Relaxed structures: R-3m Sr3P2O8(01-12) on P3221 SiO2(10-10)

2 cells of Sr3P2O8(01-12) on 3 of SiO2(10-10), with [2-1-10] along [0001]; the film is strained by +0.5% and +0.4% in the plane and −0.1% along its normal. The learned potential PET-MAD placed the film on the substrate, for up to three pairs of terminations. DFT then relaxed up to 6 Å on each side of the interface, with the rest of the substrate held and the rest of the film rigid, and the same atoms of each slab alone.

The interface (170 O, 20 P, 45 Si and 30 Sr atoms), relaxed in r2SCAN+rVV10:
265
Lattice="0 5.3827 0 -14.622 0 0 0 0 56" pbc="T T F"
O -10.149 4.505 6.614
O -5.275 4.505 6.614
O -0.401 4.505 6.614
Si -9.779 3.753 7.866
Si -4.905 3.753 7.866
Si -0.031 3.753 7.866
O -10.487 2.419 8.408
O -5.613 2.419 8.408
O -0.739 2.419 8.408
O -13.547 4.196 8.962
O -8.673 4.196 8.962
O -3.799 4.196 8.962
O -12.494 1.178 9.552
O -7.62 1.178 9.552
O -2.746 1.178 9.552
Si -11.027 1.794 9.797
Si -6.153 1.794 9.797
Si -1.279 1.794 9.797
Si -13.462 5.38 10.073
Si -8.588 5.38 10.073
Si -3.714 5.38 10.073
O -10.067 0.599 10.304
O -5.193 0.599 10.304
O -0.319 0.599 10.304
O -11.06 2.972 10.9
O -6.186 2.972 10.9
O -1.312 2.972 10.9
O -12.926 4.76 11.457
O -8.052 4.76 11.457
O -3.178 4.76 11.457
Si -12.003 3.579 12.06
Si -7.129 3.579 12.06
Si -2.255 3.579 12.06
O -12.946 2.396 12.624
O -8.072 2.396 12.624
O -3.198 2.396 12.624
O -11.078 4.193 13.225
O -6.204 4.193 13.225
O -1.33 4.193 13.225
O -10.093 1.19 13.793
O -5.219 1.19 13.793
O -0.345 1.19 13.793
Si -13.49 1.794 14.019
Si -8.616 1.794 14.019
Si -3.742 1.794 14.019
Si -11.053 0 14.319
Si -6.179 0 14.319
Si -1.305 0 14.319
O -12.53 0.604 14.545
O -7.656 0.604 14.545
O -2.782 0.604 14.545
O -13.515 2.984 15.113
O -8.641 2.984 15.113
O -3.767 2.984 15.113
O -10.51 4.779 15.711
O -5.636 4.779 15.711
O -0.762 4.779 15.711
Si -14.449 3.588 16.28
Si -9.575 3.588 16.28
Si -4.701 3.588 16.28
O -10.51 2.398 16.848
O -5.636 2.398 16.848
O -0.762 2.398 16.848
O -13.515 4.193 17.446
O -8.641 4.193 17.446
O -3.767 4.193 17.446
O -12.53 1.19 18.014
O -7.656 1.19 18.014
O -2.782 1.19 18.014
Si -11.053 1.794 18.24
Si -6.179 1.794 18.24
Si -1.305 1.794 18.24
Si -13.49 0 18.54
Si -8.616 0 18.54
Si -3.742 0 18.54
O -10.093 0.604 18.766
O -5.219 0.604 18.766
O -0.345 0.604 18.766
O -11.078 2.984 19.334
O -6.204 2.984 19.334
O -1.33 2.984 19.334
O -12.947 4.779 19.932
O -8.073 4.779 19.932
O -3.199 4.779 19.932
Si -12.012 3.588 20.501
Si -7.138 3.588 20.501
Si -2.264 3.588 20.501
O -12.947 2.398 21.069
O -8.073 2.398 21.069
O -3.199 2.398 21.069
O -11.078 4.193 21.667
O -6.204 4.193 21.667
O -1.33 4.193 21.667
O -10.093 1.19 22.235
O -5.219 1.19 22.235
O -0.345 1.19 22.235
Si -13.49 1.794 22.461
Si -8.616 1.794 22.461
Si -3.742 1.794 22.461
Si -11.059 0.027 22.723
Si -6.187 0.004 22.753
Si -1.276 5.364 22.794
O -12.553 0.568 22.928
O -7.663 0.6 22.983
O -2.754 0.615 22.995
O -8.566 3.02 23.498
O -13.58 2.896 23.647
O -3.894 2.883 23.676
O -5.661 4.782 24.149
O -10.347 4.928 24.064
O -0.725 4.711 24.188
Si -9.65 3.581 24.538
O -10.843 2.524 24.7
Si -14.523 3.459 24.837
Si -4.943 3.48 24.772
O -6.06 2.377 25.224
O -0.855 2.317 25.467
O -12.052 0.598 25.769
O -8.911 3.835 25.944
Si -10.932 1.736 26.108
O -13.583 3.899 26.122
O -4.125 4.044 26.084
O -9.471 1.033 26.245
O -2.223 0.483 26.65
Si -6.345 1.601 26.649
O -7.133 0.163 26.705
Si -12.988 5.236 26.797
Si -8.698 5.157 26.813
Si -1.037 1.581 26.94
O -4.763 1.154 26.988
Si -3.687 5.322 26.971
O -14.223 0.78 27.248
O -11.24 2.568 27.387
O -6.906 2.522 27.807
O -1.221 2.532 28.179
O -12.069 5.016 28.2
O -9.385 4.86 28.328
O -3.794 4.804 28.54
Sr -13.018 2.5 28.824
Sr -4.915 2.613 29.113
P -10.764 5.033 29.163
O -1.548 5.223 29.639
O -10.71 0.976 29.868
Sr -8.55 2.515 29.873
P -3.003 5.128 29.911
O -10.843 3.828 30.065
O -3.556 1.043 30.522
O -6.514 1.112 30.488
O -6.48 3.917 30.476
Sr -1.283 2.41 30.641
O -13.749 1.066 30.656
O -13.816 3.863 30.674
O -3.414 3.932 30.789
P -6.712 5.199 31.304
P -13.91 5.163 31.485
O -8.144 5.164 31.854
O -0.582 5.201 32.311
Sr -12.366 2.479 32.358
Sr -5.131 2.465 32.381
O -12.687 5.148 32.46
O -5.66 5.199 32.457
O -9.74 2.458 32.847
O -2.441 2.437 32.907
Sr -2.942 5.141 33.115
Sr -10.21 5.15 33.051
O -14.57 2.478 33.391
O -7.256 2.472 33.419
P -8.672 2.459 33.982
P -1.348 2.456 34.006
O -11.854 1.185 34.69
O -4.543 1.185 34.69
O -11.876 3.712 34.689
O -4.565 3.712 34.689
Sr -14.012 5.149 34.782
Sr -6.701 5.149 34.782
O -8.842 1.195 34.878
O -1.531 1.195 34.878
O -8.851 3.721 34.88
O -1.54 3.721 34.88
P -12.029 2.449 35.568
P -4.718 2.449 35.568
O -13.414 2.455 36.219
O -6.103 2.455 36.219
Sr -10.402 5.147 36.515
Sr -3.091 5.147 36.515
O -10.926 2.442 36.652
O -3.615 2.442 36.652
O -7.795 5.162 37.111
O -0.484 5.162 37.111
Sr -8.318 2.453 37.248
Sr -1.007 2.453 37.248
O -12.617 5.136 37.548
O -5.306 5.136 37.548
P -14.004 5.15 38.197
P -6.693 5.15 38.197
O -9.888 1.021 38.885
O -2.577 1.021 38.885
O -9.866 3.877 38.886
O -2.555 3.877 38.886
Sr -12.024 2.457 38.978
Sr -4.713 2.457 38.978
O -14.174 1.029 39.077
O -6.863 1.029 39.077
O -14.165 3.886 39.075
O -6.854 3.886 39.075
P -10.041 5.14 39.764
P -2.73 5.14 39.764
O -11.426 5.146 40.416
O -4.115 5.146 40.416
Sr -8.414 2.455 40.712
Sr -1.103 2.455 40.712
O -8.938 5.134 40.848
O -1.627 5.134 40.848
O -13.118 2.47 41.307
O -5.807 2.47 41.307
Sr -13.641 5.144 41.445
Sr -6.33 5.144 41.445
O -10.629 2.445 41.744
O -3.318 2.445 41.744
P -12.016 2.458 42.393
P -4.705 2.458 42.393
O -7.878 1.185 43.082
O -0.567 1.185 43.082
O -7.9 3.712 43.081
O -0.589 3.712 43.081
Sr -10.036 5.149 43.175
Sr -2.725 5.149 43.175
O -12.177 1.195 43.271
O -4.866 1.195 43.271
O -12.187 3.721 43.273
O -4.875 3.721 43.273
P -8.053 2.449 43.96
P -0.742 2.449 43.96
O -9.43 2.445 44.624
O -2.119 2.445 44.624
Sr -13.769 5.158 45.011
Sr -6.458 5.158 45.011
O -14.263 2.44 45.051
O -6.952 2.44 45.051
O -11.186 5.209 45.51
O -3.875 5.209 45.51
Sr -11.657 2.489 45.554
Sr -4.346 2.489 45.554
O -8.714 5.111 45.978
O -1.403 5.111 45.978
P -10.106 5.14 46.639
P -2.795 5.14 46.639
O -13.163 3.805 47.22
O -5.852 3.805 47.22
Sr -8.157 2.572 47.259
Sr -0.846 2.572 47.259
O -10.319 3.824 47.411
O -3.009 3.824 47.411
O -10.261 1.05 47.475
O -2.95 1.05 47.475
O -13.516 0.91 47.608
O -6.205 0.91 47.608
P -13.514 4.89 48.326
P -6.203 4.89 48.326
O -7.571 4.482 48.841
O -0.26 4.482 48.841
Sr -11.825 2.332 48.883
Sr -4.513 2.332 48.883
O -12.405 4.894 49.386
O -5.094 4.894 49.386

The strained slab of R-3m Sr3P2O8(01-12) alone (80 O, 20 P and 30 Sr atoms), relaxed in r2SCAN+rVV10:
130
Lattice="0 5.3827 0 -14.622 0 0 0 0 34.56" pbc="T T F"
O -11.64 4.919 6.872
O -4.333 5.37 6.875
O -1.871 0.462 7.411
Sr -12.205 2.303 7.354
Sr -4.893 2.624 7.355
O -9.179 4.456 7.414
P -3.228 0.03 7.937
P -10.537 4.887 7.936
O -10.513 0.903 8.661
O -3.2 4.018 8.669
O -13.682 1.046 8.814
O -6.523 1.096 8.832
O -13.834 3.823 8.832
O -6.372 3.872 8.817
O -3.607 1.119 9.028
Sr -1.267 2.324 9.024
Sr -8.579 2.593 9.024
O -10.915 3.801 9.031
P -13.95 5.138 9.626
P -6.64 5.165 9.627
O -8.038 5.06 10.271
O -0.727 5.246 10.27
Sr -5.104 2.422 10.701
Sr -12.415 2.495 10.7
O -12.882 5.126 10.764
O -5.571 5.177 10.765
O -9.807 2.441 11.218
O -2.495 2.473 11.218
Sr -2.979 5.142 11.248
Sr -10.29 5.157 11.249
O -7.328 2.453 11.635
O -0.017 2.475 11.635
P -8.704 2.456 12.31
P -1.393 2.461 12.31
O -11.864 1.185 12.993
O -4.553 1.185 12.993
O -11.885 3.712 12.992
O -4.574 3.712 12.992
Sr -14.021 5.149 13.085
Sr -6.71 5.149 13.085
O -8.852 1.195 13.181
O -1.541 1.195 13.181
O -8.861 3.721 13.184
O -1.55 3.721 13.184
P -12.038 2.448 13.871
P -4.727 2.448 13.871
O -13.424 2.455 14.523
O -6.113 2.455 14.523
Sr -10.412 5.146 14.818
Sr -3.101 5.146 14.818
O -10.936 2.442 14.955
O -3.625 2.442 14.955
O -7.805 5.162 15.414
O -0.494 5.162 15.414
Sr -8.328 2.452 15.552
Sr -1.017 2.452 15.552
O -12.627 5.136 15.851
O -5.316 5.136 15.851
P -14.014 5.149 16.5
P -6.703 5.149 16.5
O -9.897 1.021 17.188
O -2.586 1.021 17.188
O -9.876 3.877 17.189
O -2.565 3.877 17.189
Sr -12.033 2.457 17.281
Sr -4.722 2.457 17.281
O -14.184 1.029 17.38
O -6.873 1.029 17.38
O -14.175 3.886 17.378
O -6.864 3.886 17.378
P -10.05 5.14 18.067
P -2.739 5.14 18.067
O -11.436 5.146 18.719
O -4.125 5.146 18.719
Sr -8.424 2.455 19.015
Sr -1.113 2.455 19.015
O -8.948 5.133 19.151
O -1.637 5.133 19.151
O -13.128 2.47 19.61
O -5.817 2.47 19.61
Sr -13.651 5.144 19.748
Sr -6.34 5.144 19.748
O -10.639 2.444 20.047
O -3.328 2.444 20.047
P -12.026 2.458 20.696
P -4.715 2.458 20.696
O -7.888 1.185 21.385
O -0.577 1.185 21.385
O -7.909 3.712 21.384
O -0.598 3.712 21.384
Sr -10.046 5.149 21.478
Sr -2.735 5.149 21.478
O -12.187 1.195 21.574
O -4.876 1.195 21.574
O -12.196 3.721 21.576
O -4.885 3.721 21.576
P -8.062 2.448 22.263
P -0.751 2.448 22.263
O -9.44 2.445 22.927
O -2.129 2.445 22.927
Sr -13.779 5.158 23.314
Sr -6.468 5.158 23.314
O -14.273 2.44 23.355
O -6.962 2.44 23.355
O -11.196 5.209 23.813
O -3.885 5.209 23.813
Sr -11.666 2.489 23.857
Sr -4.355 2.489 23.857
O -8.724 5.111 24.281
O -1.413 5.111 24.281
P -10.116 5.14 24.942
P -2.805 5.14 24.942
O -13.173 3.805 25.523
O -5.862 3.805 25.523
Sr -8.167 2.572 25.563
Sr -0.856 2.572 25.563
O -10.329 3.823 25.714
O -3.018 3.823 25.714
O -10.271 1.05 25.779
O -2.96 1.05 25.779
O -13.526 0.91 25.912
O -6.215 0.91 25.912
P -13.523 4.89 26.629
P -6.212 4.89 26.629
O -7.581 4.482 27.144
O -0.27 4.482 27.144
Sr -11.834 2.332 27.186
Sr -4.523 2.332 27.186
O -12.414 4.894 27.689
O -5.103 4.894 27.689

The interface (170 O, 20 P, 45 Si and 30 Sr atoms), relaxed in r2SCAN+rVV10:
265
Lattice="0 5.3827 0 -14.622 0 0 0 0 56" pbc="T T F"
O -13.638 3.945 7.078
O -8.764 3.945 7.078
O -3.89 3.945 7.078
O -11.87 0.761 7.317
O -6.996 0.761 7.317
O -2.122 0.761 7.317
Si -13.154 5.165 7.868
Si -8.28 5.165 7.868
Si -3.406 5.165 7.868
Si -10.784 1.584 8.086
Si -5.91 1.584 8.086
Si -1.036 1.584 8.086
O -14.216 1.032 8.174
O -9.342 1.032 8.174
O -4.468 1.032 8.174
O -11.064 2.802 9.03
O -6.19 2.802 9.03
O -1.316 2.802 9.03
O -12.652 4.863 9.432
O -7.778 4.863 9.432
O -2.904 4.863 9.432
Si -11.986 3.586 10.127
Si -7.112 3.586 10.127
Si -2.238 3.586 10.127
O -12.996 2.469 10.702
O -8.122 2.469 10.702
O -3.248 2.469 10.702
O -11.05 4.16 11.314
O -6.176 4.16 11.314
O -1.302 4.16 11.314
O -10.09 1.18 11.837
O -5.216 1.18 11.837
O -0.342 1.18 11.837
Si -13.493 1.802 12.082
Si -8.619 1.802 12.082
Si -3.745 1.802 12.082
Si -11.053 0 12.383
Si -6.179 0 12.383
Si -1.305 0 12.383
O -12.53 0.604 12.608
O -7.656 0.604 12.608
O -2.782 0.604 12.608
O -13.515 2.984 13.177
O -8.641 2.984 13.177
O -3.767 2.984 13.177
O -10.51 4.779 13.775
O -5.636 4.779 13.775
O -0.762 4.779 13.775
Si -14.449 3.588 14.343
Si -9.575 3.588 14.343
Si -4.701 3.588 14.343
O -10.51 2.398 14.911
O -5.636 2.398 14.911
O -0.762 2.398 14.911
O -13.515 4.193 15.509
O -8.641 4.193 15.509
O -3.767 4.193 15.509
O -12.53 1.19 16.078
O -7.656 1.19 16.078
O -2.782 1.19 16.078
Si -11.053 1.794 16.303
Si -6.179 1.794 16.303
Si -1.305 1.794 16.303
Si -13.49 0 16.604
Si -8.616 0 16.604
Si -3.742 0 16.604
O -10.093 0.604 16.829
O -5.219 0.604 16.829
O -0.345 0.604 16.829
O -11.078 2.984 17.398
O -6.204 2.984 17.398
O -1.33 2.984 17.398
O -12.947 4.779 17.996
O -8.073 4.779 17.996
O -3.199 4.779 17.996
Si -12.012 3.588 18.564
Si -7.138 3.588 18.564
Si -2.264 3.588 18.564
O -12.947 2.398 19.132
O -8.073 2.398 19.132
O -3.199 2.398 19.132
O -11.078 4.193 19.73
O -6.204 4.193 19.73
O -1.33 4.193 19.73
O -10.093 1.19 20.299
O -5.219 1.19 20.299
O -0.345 1.19 20.299
Si -13.49 1.794 20.525
Si -8.616 1.794 20.525
Si -3.742 1.794 20.525
Si -11.053 0 20.825
Si -6.179 0 20.825
Si -1.305 0 20.825
O -12.53 0.604 21.05
O -7.656 0.604 21.05
O -2.782 0.604 21.05
O -13.515 2.984 21.619
O -8.641 2.984 21.619
O -3.767 2.984 21.619
O -5.6 4.74 22.22
O -10.516 4.81 22.219
O -0.798 4.801 22.222
Si -14.423 3.651 22.74
Si -9.474 3.717 22.765
Si -4.582 3.655 22.899
O -0.698 2.45 23.32
O -10.298 2.599 23.56
O -13.364 4.339 23.713
O -8.43 4.455 23.714
O -5.407 2.552 23.815
O -3.612 4.415 23.987
O -12.325 1.285 24.403
Si -13.318 0.09 24.85
O -2.566 1.371 24.763
Si -10.891 1.873 24.836
Si -1.051 1.924 24.798
O -7.284 0.974 24.86
Si -8.477 5.301 25.079
Si -3.352 0.04 25.248
O -0.163 0.636 25.154
Si -5.915 1.768 25.157
O -9.918 0.656 25.3
O -4.788 0.71 25.721
O -0.759 3.193 25.753
O -12.712 4.694 26.096
O -11.007 2.843 26.152
O -8.412 4.243 26.275
O -6.271 2.715 26.44
O -2.607 4.763 26.548
Si -12.46 3.297 26.858
Si -1.491 3.65 27.143
O -13.164 1.947 27.169
Si -7.704 3.116 27.206
O -8.534 1.852 27.664
O -2.092 2.392 27.862
Sr -10.911 0.901 27.95
O -0.308 4.38 28.157
Sr -4.27 1.54 28.367
O -12.362 4.1 28.351
O -4.924 4.239 28.356
O -7.405 4.034 28.553
P -13.703 4.251 29.193
P -6.031 4.152 29.361
O -13.571 0.158 29.967
O -10.466 2.75 30.006
O -10.295 5.339 30.043
O -3.121 0.059 30.085
O -13.832 3.066 30.11
O -6.189 0.014 30.24
Sr -8.249 1.53 30.241
Sr -1.107 1.501 30.161
O -6.021 2.871 30.221
O -3.19 2.845 30.272
P -10.233 4.023 30.848
P -2.977 4.187 30.97
O -8.849 3.939 31.515
O -1.571 4.204 31.596
Sr -11.88 1.401 31.714
Sr -4.566 1.453 31.884
O -11.369 4.095 31.914
O -4.07 4.273 32.072
O -14.484 1.445 32.431
O -7.164 1.443 32.465
Sr -13.994 4.123 32.587
Sr -6.64 4.149 32.596
O -9.658 1.401 32.852
O -2.346 1.46 32.879
P -8.284 1.441 33.534
P -0.965 1.444 33.529
O -12.403 0.189 34.221
O -5.092 0.189 34.221
O -12.424 2.717 34.222
O -5.113 2.717 34.222
Sr -10.266 4.136 34.314
Sr -2.955 4.136 34.314
O -8.116 0.181 34.413
O -0.805 0.181 34.413
O -8.125 2.707 34.411
O -0.814 2.707 34.411
P -12.249 1.453 35.1
P -4.939 1.453 35.1
O -10.864 1.447 35.752
O -3.553 1.447 35.752
Sr -13.876 4.138 36.048
Sr -6.565 4.138 36.048
O -13.352 1.46 36.184
O -6.041 1.46 36.184
O -9.172 4.123 36.643
O -1.861 4.123 36.643
Sr -8.649 1.449 36.781
Sr -1.338 1.449 36.781
O -11.661 4.149 37.08
O -4.35 4.149 37.08
P -10.274 4.135 37.729
P -2.963 4.135 37.729
O -14.412 0.025 38.418
O -7.101 0.025 38.418
O -14.391 2.881 38.417
O -7.08 2.881 38.417
Sr -12.254 1.444 38.511
Sr -4.943 1.444 38.511
O -10.113 0.015 38.607
O -2.802 0.015 38.607
O -10.104 2.873 38.609
O -2.793 2.873 38.609
P -14.238 4.145 39.296
P -6.926 4.145 39.296
O -12.852 4.138 39.948
O -5.541 4.138 39.948
Sr -8.553 1.447 40.244
Sr -1.242 1.447 40.244
O -8.029 4.151 40.38
O -0.718 4.151 40.38
O -11.16 1.432 40.839
O -3.849 1.432 40.839
Sr -10.637 4.141 40.977
Sr -3.326 4.141 40.977
O -13.649 1.457 41.276
O -6.338 1.457 41.276
P -12.262 1.444 41.925
P -4.951 1.444 41.925
O -9.068 0.189 42.613
O -1.756 0.189 42.613
O -9.089 2.717 42.614
O -1.778 2.717 42.614
Sr -14.242 4.136 42.707
Sr -6.931 4.136 42.707
O -12.092 0.181 42.805
O -4.781 0.181 42.805
O -12.101 2.707 42.803
O -4.79 2.707 42.803
P -8.914 1.453 43.492
P -1.603 1.453 43.492
O -7.537 1.456 44.156
O -0.226 1.456 44.156
Sr -10.509 4.127 44.543
Sr -3.198 4.127 44.543
O -10.015 1.462 44.584
O -2.704 1.462 44.584
O -13.092 4.075 45.042
O -5.781 4.075 45.042
Sr -12.622 1.413 45.086
Sr -5.311 1.413 45.086
O -8.253 4.174 45.51
O -0.942 4.174 45.51
P -14.172 4.144 46.171
P -6.861 4.144 46.171
O -11.115 0.097 46.753
O -3.804 0.097 46.753
Sr -8.81 1.33 46.792
Sr -1.499 1.33 46.792
O -13.959 0.078 46.943
O -6.648 0.078 46.943
O -14.017 2.851 47.008
O -6.706 2.851 47.008
O -10.762 2.991 47.141
O -3.451 2.991 47.141
P -10.765 4.395 47.859
P -3.454 4.395 47.859
Sr -12.454 1.569 48.415
Sr -5.143 1.569 48.415
O -9.396 4.802 48.373
O -2.085 4.802 48.373
O -11.874 4.39 48.919
O -4.563 4.39 48.919
